Relaxed structures from a DFT study of cyclo[CH2CH2CHCHCH2CHCHCH] adsorbed on Cu(111)

They can include metastable forms and reference structures, such as a clean host or a free molecule. Learned potentials proposed many of the starting structures, and made any amorphous part.

A slab (C8Cu64H11), relaxed in rev-vdW-DF2 with the first 32 atoms held:
83
Lattice="10.2041 0 0 -5.102 8.837 0 0 0 25" pbc="T T F"
Cu 1.276 0.736 6
Cu 3.826 0.736 6
Cu 6.378 0.736 6
Cu 8.929 0.736 6
Cu 0 2.946 6
Cu 2.551 2.946 6
Cu 5.102 2.946 6
Cu 7.653 2.946 6
Cu -1.276 5.155 6
Cu 1.275 5.155 6
Cu 3.826 5.155 6
Cu 6.378 5.155 6
Cu -2.551 7.364 6
Cu 0 7.364 6
Cu 2.551 7.364 6
Cu 5.102 7.364 6
Cu 0 0 8.083
Cu 2.551 0 8.083
Cu 5.102 0 8.083
Cu 7.653 0 8.083
Cu -1.276 2.209 8.083
Cu 1.275 2.209 8.083
Cu 3.826 2.209 8.083
Cu 6.378 2.209 8.083
Cu -2.551 4.418 8.083
Cu 0 4.418 8.083
Cu 2.551 4.418 8.083
Cu 5.102 4.418 8.083
Cu -3.827 6.628 8.083
Cu -1.276 6.628 8.083
Cu 1.276 6.628 8.083
Cu 3.826 6.628 8.083
Cu -0.039 1.492 10.134
Cu 2.515 1.49 10.139
Cu 5.074 1.494 10.133
Cu 1.235 3.697 10.127
Cu 3.799 3.705 10.133
Cu 2.519 5.917 10.12
Cu -3.864 8.115 10.134
Cu -1.317 8.111 10.133
Cu 1.246 8.117 10.12
Cu 3.793 8.12 10.139
Cu 7.616 1.518 10.162
Cu -1.335 3.713 10.218
Cu 6.361 3.718 10.211
Cu -2.589 5.882 10.24
Cu -0.058 5.896 10.157
Cu 5.094 5.898 10.162
Cu 1.271 5.175 12.15
Cu 6.325 0.726 12.165
Cu 8.896 0.745 12.199
Cu 1.231 0.768 12.209
Cu 3.774 0.757 12.195
Cu -0.018 2.949 12.176
Cu 5.016 2.938 12.15
Cu 2.502 2.964 12.201
Cu 3.75 5.188 12.162
Cu -2.61 7.428 12.175
Cu -0.03 7.408 12.152
Cu 2.505 7.39 12.196
Cu 5.046 7.415 12.2
Cu 7.632 2.924 12.351
Cu -1.277 5.194 12.37
Cu 6.281 5.24 12.396
H 5.348 3.026 14.141
C 6.233 3.673 14.326
H 0.267 4.422 14.443
H -0.275 6.651 14.407
H -2.578 7.484 14.39
C 7.435 2.948 14.494
C 5.92 5.055 14.491
H 4.832 5.207 14.516
H 7.28 1.871 14.635
C -0.783 4.647 14.675
C -1.106 5.973 14.658
C -2.316 6.705 15.143
C -1.551 3.471 15.235
H -0.84 2.634 15.303
C 6.62 5.943 15.513
H 5.886 6.707 15.821
H -1.993 7.293 16.026
H -1.842 3.708 16.277
H 6.815 5.34 16.418

A slab (C8Cu64H11), relaxed in rev-vdW-DF2 with the first 32 atoms held:
83
Lattice="10.2041 0 0 -5.102 8.837 0 0 0 25" pbc="T T F"
Cu 1.276 0.736 6
Cu 3.826 0.736 6
Cu 6.378 0.736 6
Cu 8.929 0.736 6
Cu 0 2.946 6
Cu 2.551 2.946 6
Cu 5.102 2.946 6
Cu 7.653 2.946 6
Cu -1.276 5.155 6
Cu 1.275 5.155 6
Cu 3.826 5.155 6
Cu 6.378 5.155 6
Cu -2.551 7.364 6
Cu 0 7.364 6
Cu 2.551 7.364 6
Cu 5.102 7.364 6
Cu 0 0 8.083
Cu 2.551 0 8.083
Cu 5.102 0 8.083
Cu 7.653 0 8.083
Cu -1.276 2.209 8.083
Cu 1.275 2.209 8.083
Cu 3.826 2.209 8.083
Cu 6.378 2.209 8.083
Cu -2.551 4.418 8.083
Cu 0 4.418 8.083
Cu 2.551 4.418 8.083
Cu 5.102 4.418 8.083
Cu -3.827 6.628 8.083
Cu -1.276 6.628 8.083
Cu 1.276 6.628 8.083
Cu 3.826 6.628 8.083
Cu -0.037 1.493 10.138
Cu 2.516 1.488 10.137
Cu 5.074 1.492 10.14
Cu 7.623 1.489 10.14
Cu 1.239 3.699 10.134
Cu 3.795 3.7 10.145
Cu 6.35 3.7 10.144
Cu 2.518 5.911 10.135
Cu 5.073 5.912 10.141
Cu -3.856 8.117 10.14
Cu 3.792 8.121 10.138
Cu -1.309 3.723 10.168
Cu -2.564 5.901 10.169
Cu -0.055 5.927 10.22
Cu -1.292 8.109 10.17
Cu 1.22 8.107 10.175
Cu 1.232 0.763 12.203
Cu 3.782 0.799 12.176
Cu 6.348 0.779 12.198
Cu 8.893 0.755 12.206
Cu -0.031 2.946 12.185
Cu 7.604 2.948 12.199
Cu 2.517 2.964 12.207
Cu 5.063 2.972 12.211
Cu 1.283 5.15 12.165
Cu 3.797 5.175 12.208
Cu 6.316 5.166 12.186
Cu -2.62 7.404 12.171
Cu 2.533 7.385 12.181
Cu 5.059 7.387 12.205
Cu -1.323 5.124 12.352
Cu -0.013 7.435 12.371
H -2.128 7.271 14.318
C -1.167 6.728 14.398
C -1.292 5.304 14.451
C -0.034 7.56 14.527
H 0.75 4.569 14.672
H -2.317 4.983 14.681
H 1.719 6.261 14.689
H -0.287 8.617 14.684
H -0.498 3.394 15.021
H 2.014 7.965 14.952
C -0.234 4.456 15.151
C 1.288 7.159 15.153
C -0.173 4.778 16.628
C 1.199 6.978 16.68
H 2.23 6.903 17.077
H 0.797 7.909 17.121
C 0.406 5.827 17.232
H -0.705 4.074 17.276
H 0.308 5.865 18.323

A slab (C8Cu64H11), relaxed in rev-vdW-DF2 with the first 32 atoms held:
83
Lattice="10.2041 0 0 -5.102 8.837 0 0 0 25" pbc="T T F"
Cu 1.276 0.736 6
Cu 3.826 0.736 6
Cu 6.378 0.736 6
Cu 8.929 0.736 6
Cu 0 2.946 6
Cu 2.551 2.946 6
Cu 5.102 2.946 6
Cu 7.653 2.946 6
Cu -1.276 5.155 6
Cu 1.275 5.155 6
Cu 3.826 5.155 6
Cu 6.378 5.155 6
Cu -2.551 7.364 6
Cu 0 7.364 6
Cu 2.551 7.364 6
Cu 5.102 7.364 6
Cu 0 0 8.083
Cu 2.551 0 8.083
Cu 5.102 0 8.083
Cu 7.653 0 8.083
Cu -1.276 2.209 8.083
Cu 1.275 2.209 8.083
Cu 3.826 2.209 8.083
Cu 6.378 2.209 8.083
Cu -2.551 4.418 8.083
Cu 0 4.418 8.083
Cu 2.551 4.418 8.083
Cu 5.102 4.418 8.083
Cu -3.827 6.628 8.083
Cu -1.276 6.628 8.083
Cu 1.276 6.628 8.083
Cu 3.826 6.628 8.083
Cu -0.034 1.489 10.136
Cu 2.519 1.496 10.133
Cu 5.065 1.493 10.136
Cu 7.62 1.487 10.137
Cu -1.309 3.7 10.142
Cu 1.248 3.702 10.138
Cu 6.34 3.699 10.134
Cu -2.588 5.91 10.13
Cu -0.029 5.912 10.133
Cu -3.874 8.115 10.147
Cu -1.308 8.128 10.123
Cu 3.79 3.727 10.169
Cu 2.534 5.92 10.213
Cu 5.045 5.912 10.189
Cu 1.264 8.102 10.164
Cu 3.779 8.098 10.21
Cu 1.24 0.773 12.189
Cu 3.779 0.766 12.201
Cu 6.322 0.779 12.176
Cu 8.895 0.787 12.182
Cu -0.05 2.963 12.21
Cu 2.5 2.95 12.185
Cu 5.072 2.953 12.199
Cu 7.613 2.971 12.205
Cu 1.183 5.146 12.159
Cu -1.325 5.176 12.202
Cu 6.359 5.161 12.163
Cu -2.571 7.394 12.165
Cu -0.079 7.393 12.161
Cu 5.097 7.405 12.262
Cu 3.819 5.144 12.376
Cu 2.474 7.416 12.371
H 1.532 5.617 14.251
C 2.468 6.184 14.426
H -3.547 6.499 14.361
H 8.317 0.646 14.47
C 3.594 5.283 14.482
H 3.239 4.253 14.634
C 2.201 7.559 14.567
H 1.12 7.751 14.574
C 5.705 6.705 14.869
H -4.116 8.776 14.868
H 5.489 4.61 15.179
C 5.407 7.979 15.188
C 2.959 8.703 15.218
C 4.876 5.52 15.267
H 7.343 0.361 15.896
C 4.226 8.377 16.017
H 4.607 5.615 16.34
H 9.592 0.442 16.593
H 3.989 7.584 16.747
